Relaxed structures from a DFT study of N in place of O at the 180° domain wall on (010) in polar orthorhombic (Pca21) HfO2

They can include metastable forms and reference structures, such as a clean host or a free molecule. Learned potentials proposed many of the starting structures, and made any amorphous part.

The defect with the wall at one place (Hf72NO143, charge -1), relaxed in r2SCAN+rVV10:
216
Lattice="5.0761 5.1789 0 -5.0761 5.1789 0 -0.0003 0.0001 44.8924" pbc="T T T"
O -1.31 1.528 0.005
O 1.231 3.747 0.007
O -1.307 4.022 0.005
O 3.769 4.022 0.005
O -3.848 6.241 0.004
O 1.228 6.241 0.004
O -1.31 6.707 0.005
O 1.231 8.926 0.007
Hf 0.034 2.504 1.206
Hf -2.504 5.264 1.206
Hf 2.572 5.264 1.206
Hf 0.034 7.683 1.206
O 1.778 1.872 2.209
O -0.76 5.895 2.208
O 4.316 5.895 2.208
O 1.778 7.051 2.209
O -0.857 3.341 2.803
O -3.395 4.425 2.803
O 1.681 4.425 2.803
O -0.857 8.52 2.803
Hf -2.594 2.74 3.858
Hf 2.482 2.74 3.858
Hf -0.056 5.026 3.857
Hf -0.056 10.205 3.857
O -1.305 1.388 4.811
O -3.843 6.378 4.811
O 1.233 6.378 4.811
O -1.305 6.567 4.811
O 1.227 3.801 5.203
O -1.311 3.965 5.203
O 3.765 3.965 5.203
O 1.227 8.979 5.203
Hf -0.04 2.424 6.176
Hf -2.578 5.342 6.176
Hf 2.498 5.342 6.176
Hf -0.04 7.603 6.176
O 1.804 1.912 7.132
O -0.733 5.853 7.131
O 4.343 5.853 7.132
O 1.804 7.091 7.132
O -0.751 3.27 7.854
O -3.288 4.495 7.854
O 1.788 4.495 7.854
O -0.751 8.449 7.854
Hf -2.594 2.755 8.843
Hf 2.481 2.755 8.843
Hf -0.057 5.009 8.843
Hf -0.057 10.188 8.843
O -1.317 1.365 9.764
O -3.855 6.399 9.764
O 1.221 6.399 9.764
O -1.317 6.544 9.764
O 1.21 3.813 10.188
O -1.328 3.951 10.188
O 3.748 3.951 10.188
O 1.21 8.992 10.187
Hf -0.054 2.417 11.149
Hf -2.593 5.347 11.148
Hf 2.483 5.347 11.148
Hf -0.055 7.596 11.148
O 1.802 1.918 12.09
O -0.737 5.845 12.089
O 4.339 5.845 12.09
O 1.8 7.096 12.091
O -0.753 3.265 12.824
O -3.293 4.497 12.824
O 1.786 4.498 12.825
O -0.754 8.443 12.825
Hf -2.608 2.756 13.817
Hf 2.47 2.756 13.819
Hf -0.069 5.008 13.817
Hf -0.07 10.184 13.818
O -1.329 1.361 14.724
O -3.866 6.399 14.722
O 1.211 6.401 14.728
O -1.326 6.541 14.725
O 1.193 3.817 15.153
O -1.344 3.947 15.152
O 3.732 3.946 15.156
O 1.193 8.992 15.153
Hf -0.067 2.414 16.115
Hf -2.607 5.347 16.121
Hf 2.469 5.35 16.123
Hf -0.065 7.592 16.125
O 1.8 1.926 17.039
O -0.748 5.838 17.049
O 4.333 5.839 17.045
O 1.794 7.098 17.059
O -0.769 3.26 17.785
O -3.312 4.492 17.788
O 1.771 4.5 17.795
O -0.775 8.436 17.796
Hf -2.616 2.768 18.806
Hf 2.44 2.756 18.789
Hf -0.097 4.999 18.792
Hf -0.097 10.179 18.783
O 1.176 1.231 19.629
O 1.175 6.425 19.692
O -1.35 6.531 19.681
O 3.718 6.512 19.694
O 1.17 3.842 20.119
O -1.358 3.941 20.111
O 3.705 3.938 20.136
O 1.163 9.01 20.137
Hf -0.041 2.389 21.11
Hf -2.633 5.392 21.09
Hf 2.431 5.354 21.066
Hf -0.105 7.598 21.072
N 1.758 1.898 22.036
O -0.723 5.831 22.017
O 1.755 7.098 22.03
O 4.247 5.843 22.055
O -0.772 3.273 22.779
O -3.287 4.473 22.785
O 1.794 4.542 22.796
O -0.716 8.44 22.797
Hf -2.595 2.748 23.717
Hf 2.479 2.74 23.678
Hf -0.052 5.009 23.726
Hf -0.03 10.207 23.715
O -1.32 1.384 24.716
O 1.212 6.396 24.712
O -1.323 6.548 24.705
O -3.865 6.377 24.757
O 1.225 3.788 25.1
O -1.309 3.978 25.108
O 3.797 4.01 25.115
O 1.243 8.958 25.109
Hf -0.06 2.439 26.038
Hf -2.596 5.328 26.042
Hf 2.478 5.329 26.026
Hf -0.07 7.625 26.025
O -0.912 5.978 27.148
O 1.621 6.98 27.145
O 1.619 1.796 27.168
O 4.15 5.983 27.163
O -0.752 3.338 27.692
O -3.289 4.44 27.697
O 1.787 4.441 27.687
O -0.748 8.512 27.693
Hf -2.468 2.666 28.667
Hf 2.613 2.674 28.673
Hf -5.004 5.107 28.671
Hf 0.072 5.105 28.669
O -1.323 1.446 29.942
O 1.29 3.651 29.905
O -1.247 4.126 29.907
O 3.829 4.128 29.908
O -3.862 6.33 29.945
O 1.217 6.329 29.936
O -1.321 6.623 29.937
O 1.291 8.825 29.908
Hf -0.075 2.682 31.082
Hf -2.614 5.091 31.082
Hf 2.462 5.095 31.083
Hf -0.076 7.86 31.083
O -1.825 3.307 32.116
O -4.363 4.465 32.117
O 0.713 4.467 32.115
O -1.826 8.485 32.114
O 0.763 1.858 32.73
O -1.773 5.917 32.727
O 3.303 5.916 32.73
O 0.766 7.035 32.727
Hf -0.014 0.154 33.738
Hf -0.014 5.332 33.737
Hf -2.553 7.62 33.737
Hf 2.524 7.62 33.738
O 1.247 3.796 34.724
O -1.291 3.978 34.725
O 3.785 3.978 34.724
O 1.247 8.974 34.725
O -1.308 1.383 35.117
O -3.845 6.39 35.117
O 1.23 6.39 35.116
O -1.308 6.562 35.116
Hf -0.027 2.753 36.058
Hf -2.565 5.02 36.057
Hf 2.511 5.02 36.057
Hf -0.027 7.932 36.057
O -1.86 3.28 37.053
O -4.398 4.493 37.053
O 0.678 4.493 37.053
O -1.86 8.458 37.053
O 0.666 1.91 37.763
O -1.872 5.863 37.763
O 3.204 5.862 37.763
O 0.666 7.089 37.763
Hf -0.037 0.164 38.722
Hf -0.037 5.343 38.722
Hf -2.575 7.608 38.722
Hf 2.501 7.608 38.722
O 1.234 3.801 39.701
O -1.304 3.971 39.701
O 3.772 3.971 39.7
O 1.234 8.98 39.701
O -1.312 1.393 40.089
O -3.85 6.379 40.089
O 1.226 6.379 40.089
O -1.312 6.572 40.089
Hf -0.022 2.742 41.042
Hf -2.56 5.03 41.042
Hf 2.516 5.03 41.042
Hf -0.022 7.921 41.043
O -1.754 3.348 42.103
O -4.292 4.424 42.103
O 0.784 4.424 42.103
O -1.754 8.526 42.103
O 0.682 1.872 42.691
O -1.855 5.9 42.691
O 3.221 5.9 42.691
O 0.682 7.051 42.691
Hf 2.424 2.506 43.693
Hf -0.115 5.265 43.693
Hf 4.961 5.265 43.693
Hf 2.424 7.685 43.693
